Relaxed structures: P2/c GdTaO4(001) on I41/a CaMoO4(001)

1 cell of GdTaO4(001) on 1 of CaMoO4(001), with [010] along [100]; the film is strained by +1.3% and −4.6% in the plane and +1.3% along its normal. The learned potential PET-MAD placed the film on the substrate, for up to three pairs of terminations. DFT then relaxed up to 6 Å on each side of the interface, with the rest of the substrate held and the rest of the film rigid, and the same atoms of each slab alone.

The interface (7 Ca, 7 Gd, 7 Mo, 56 O and 7 Ta atoms), relaxed in r2SCAN+rVV10:
84
Lattice="5.2092 0 0 0 5.2092 0 0 0 51.2" pbc="T T F"
O 4.327 1.164 6.727
O 0.876 4.057 6.725
Mo 5.205 0.004 7.7
Ca 2.602 2.605 7.753
O 1.283 0.893 8.604
O 3.923 4.317 8.603
O 3.955 1.758 9.539
O 1.255 3.451 9.541
Ca 2.603 0 10.477
Mo 0 2.604 10.481
O 0.802 1.357 11.453
O 4.406 3.852 11.453
O 3.404 1.343 12.362
O 1.805 3.866 12.362
Ca 0 0 13.33
Mo 2.605 2.605 13.33
O 1.343 1.805 14.298
O 3.866 3.404 14.298
O 3.866 0.799 15.188
O 1.343 4.41 15.188
Mo 2.605 0 16.156
Ca 0 2.605 16.156
O 1.805 1.262 17.124
O 3.404 3.947 17.124
O 4.41 1.262 18.015
O 0.799 3.947 18.015
Mo 0 0 18.983
Ca 2.605 2.605 18.983
O 1.262 0.799 19.951
O 3.947 4.41 19.951
O 3.938 1.811 20.843
O 1.274 3.396 20.838
Mo 0.001 2.606 21.799
Ca 2.602 5.208 21.811
O 0.765 1.33 22.77
O 4.435 3.882 22.753
O 3.359 1.36 23.693
O 1.829 3.806 23.668
Ca 0.002 0.018 24.647
Mo 2.613 2.607 24.697
O 3.953 3.428 25.546
O 1.355 1.743 25.664
O 1.391 4.315 26.366
O 3.87 0.91 26.493
Gd 0.032 2.625 27.415
Ta 2.568 0.013 27.481
O 3.595 3.893 28.288
O 1.649 1.329 28.565
O 1.09 4.083 29.006
O 4.295 1.34 29.237
Ta 0.274 0.187 30.132
Gd 2.7 2.811 30.139
O 4.288 4.26 30.967
O 1.049 1.552 31.329
O 1.619 4.378 31.613
O 3.563 1.713 32.012
Ta 2.389 0.519 32.813
Gd 5.191 3.089 32.818
O 3.594 4.528 33.599
O 1.623 1.862 34.047
O 1.08 4.67 34.255
O 4.316 2.002 34.701
Ta 0.315 0.805 35.487
Gd 2.72 3.445 35.483
O 4.352 4.816 36.286
O 1.038 2.161 36.732
O 1.665 4.996 36.928
O 3.563 2.34 37.369
Ta 2.389 1.147 38.17
Gd 5.191 3.716 38.175
O 3.594 5.155 38.955
O 1.591 2.491 39.344
O 1.071 0.089 39.65
O 4.267 2.606 40.009
Ta 0.263 1.445 40.826
Gd 2.71 4.051 40.826
O 4.255 0.291 41.681
O 1.124 2.774 41.906
O 1.552 0.303 42.413
O 3.649 2.986 42.727
Ta 2.532 1.647 43.462
Gd 0.009 4.237 43.487
O 3.676 0.526 44.378
O 1.363 2.584 44.526

The strained slab of P2/c GdTaO4(001) alone (7 Gd, 28 O and 7 Ta atoms), relaxed in r2SCAN+rVV10:
42
Lattice="5.2092 0 0 0 5.2092 0 0 0 32" pbc="T T F"
O 1.363 4.309 6.927
O 3.651 1.109 7.066
Gd 0.025 2.593 7.913
Ta 2.536 5.198 8.015
O 3.658 3.841 8.714
O 1.56 1.337 9.066
O 1.135 4.078 9.542
O 4.255 1.302 9.761
Ta 0.283 0.186 10.643
Gd 2.714 2.796 10.633
O 4.296 4.236 11.459
O 1.056 1.55 11.832
O 1.622 4.374 12.132
O 3.569 1.705 12.522
Ta 2.395 0.511 13.323
Gd 5.197 3.081 13.328
O 3.6 4.52 14.108
O 1.63 1.854 14.557
O 1.086 4.662 14.765
O 4.322 1.994 15.211
Ta 0.321 0.797 15.996
Gd 2.726 3.437 15.993
O 4.358 4.808 16.796
O 1.045 2.153 17.242
O 1.671 4.988 17.438
O 3.569 2.332 17.879
Ta 2.395 1.139 18.68
Gd 5.197 3.708 18.684
O 3.6 5.147 19.465
O 1.598 2.483 19.854
O 1.077 0.081 20.16
O 4.273 2.598 20.518
Ta 0.269 1.437 21.336
Gd 2.716 4.043 21.336
O 4.261 0.283 22.191
O 1.13 2.766 22.416
O 1.558 0.295 22.923
O 3.655 2.978 23.237
Ta 2.538 1.639 23.972
Gd 0.015 4.229 23.997
O 3.683 0.518 24.888
O 1.369 2.576 25.035
